Relaxed crystal structures

Si3N4 (P31c), relaxed in r2SCAN+rVV10:
{"group": "P31c", "cell": {"a": 7.743, "c": 5.613}, "sites": [["Si", "6c", 0.082, 0.5124, 0], ["Si", "6c", 0.0862, 0.8328, 0.2929], ["N", "2a", 0, 0, 0.2936], ["N", "2b", "1/3", "2/3", 0.9433], ["N", "6c", 0.0029, 0.6848, 0.0395], ["N", "6c", 0.0457, 0.3903, 0.2728]]}

Ba2VN3 (Cmce), relaxed in r2SCAN+rVV10:
{"group": "Cmce", "cell": {"a": 5.859, "b": 11.509, "c": 12.952}, "sites": [["Ba", "8f", 0, 0.0554, 0.1459], ["Ba", "8f", 0, 0.1404, 0.5774], ["V", "8f", 0, 0.246, 0.3323], ["N", "8e", 0.25, 0.2795, 0.25], ["N", "8f", 0, 0.0963, 0.3654], ["N", "8f", 0, 0.1659, 0.9437]]}

Ba9Nb2O(CN2)N8 (P-1), relaxed in r2SCAN+rVV10:
{"group": "P-1", "cell": {"a": 7.972, "b": 9.566, "c": 12.606, "alpha": 76.05, "beta": 85.8, "gamma": 88.01}, "sites": [["Ba", "2i", 0.0028, 0.1833, 0.0792], ["Ba", "2i", 0.0295, 0.88, 0.371], ["Ba", "2i", 0.0402, 0.5697, 0.2279], ["Ba", "2i", 0.2327, 0.7901, 0.6585], ["Ba", "2i", 0.2465, 0.4893, 0.5004], ["Ba", "2i", 0.3271, 0.9189, 0.1187], ["Ba", "2i", 0.4687, 0.2614, 0.1176], ["Ba", "2i", 0.4861, 0.4315, 0.7765], ["Ba", "2i", 0.4929, 0.1159, 0.6085], ["Nb", "2i", 0.2293, 0.1345, 0.8372], ["Nb", "2i", 0.2329, 0.2041, 0.3804], ["C", "2i", 0.2361, 0.5555, 0.9661], ["O", "2i", 0.2848, 0.7015, 0.3227], ["N", "2i", 0.0076, 0.8661, 0.1213], ["N", "2i", 0.043, 0.3313, 0.4166], ["N", "2i", 0.1943, 0.5717, 0.8716], ["N", "2i", 0.212, 0.1328, 0.2479], ["N", "2i", 0.2373, 0.0319, 0.499], ["N", "2i", 0.2588, 0.2942, 0.7058], ["N", "2i", 0.2851, 0.551, 0.0575], ["N", "2i", 0.3015, 0.9512, 0.802], ["N", "2i", 0.3555, 0.1741, 0.9539], ["N", "2i", 0.4428, 0.3085, 0.3797]]}

Ba3Ga3N5 (C2/c), relaxed in r2SCAN+rVV10:
{"group": "C2/c", "cell": {"a": 16.706, "b": 8.309, "c": 11.59, "beta": 109.88}, "sites": [["Ba", "4e", 0, 0.156, 0.25], ["Ba", "4e", 0, 0.6621, 0.25], ["Ba", "8f", 0.1892, 0.4104, 0.3839], ["Ba", "8f", 0.2058, 0.1243, 0.8364], ["Ga", "8f", 0.0795, 0.0677, 0.9984], ["Ga", "8f", 0.0799, 0.4354, 0.0572], ["Ga", "8f", 0.0978, 0.2451, 0.5495], ["N", "8f", 0.03, 0.3991, 0.4204], ["N", "8f", 0.0448, 0.0744, 0.6176], ["N", "8f", 0.1374, 0.2683, 0.0028], ["N", "8f", 0.1514, 0.1034, 0.4605], ["N", "8f", 0.1573, 0.4074, 0.6737]]}

Ba3Ga3N5 (C2/c), relaxed in PBE0:
{"group": "C2/c", "cell": {"a": 16.756, "b": 8.313, "c": 11.637, "beta": 109.84}, "sites": [["Ba", "4e", 0, 0.1546, 0.25], ["Ba", "4e", 0, 0.6612, 0.25], ["Ba", "8f", 0.1886, 0.4099, 0.3848], ["Ba", "8f", 0.2062, 0.1254, 0.8382], ["Ga", "8f", 0.0792, 0.0676, 0.9979], ["Ga", "8f", 0.0795, 0.4359, 0.0564], ["Ga", "8f", 0.0977, 0.2447, 0.5501], ["N", "8f", 0.03, 0.3978, 0.4209], ["N", "8f", 0.0447, 0.0736, 0.6173], ["N", "8f", 0.1368, 0.2687, 0.0022], ["N", "8f", 0.1516, 0.1034, 0.4614], ["N", "8f", 0.1561, 0.4085, 0.6739]]}

ThNF (R-3m), relaxed in r2SCAN+rVV10:
{"group": "R-3m", "cell": {"a": 3.997, "c": 20.228}, "sites": [["Th", "6c", 0, 0, 0.2391], ["N", "6c", 0, 0, 0.122], ["F", "6c", 0, 0, 0.3678]]}

Na2Ba3(CN2)4 (P21/c), relaxed in r2SCAN+rVV10:
{"group": "P2_1/c", "cell": {"a": 6.232, "b": 10.004, "c": 17.696, "beta": 110.34}, "sites": [["Na", "4e", 0.107, 0.0231, 0.6699], ["Na", "4e", 0.391, 0.5211, 0.831], ["Ba", "4e", 0.1054, 0.6279, 0.3565], ["Ba", "4e", 0.2358, 0.1888, 0.4932], ["Ba", "4e", 0.4123, 0.6805, 0.6547], ["C", "2a", 0, 0, 0], ["C", "2b", 0.5, 0, 0], ["C", "4e", 0.0453, 0.2222, 0.7994], ["C", "4e", 0.2554, 0.6041, 0.0023], ["C", "4e", 0.4402, 0.1744, 0.191], ["N", "4e", 0.063, 0.6171, 0.5107], ["N", "4e", 0.0636, 0.6202, 0.7286], ["N", "4e", 0.1508, 0.1731, 0.324], ["N", "4e", 0.2433, 0.5806, 0.0692], ["N", "4e", 0.2671, 0.6197, 0.9349], ["N", "4e", 0.3324, 0.2232, 0.6622], ["N", "4e", 0.394, 0.0773, 0.9459], ["N", "4e", 0.4479, 0.5759, 0.2756]]}
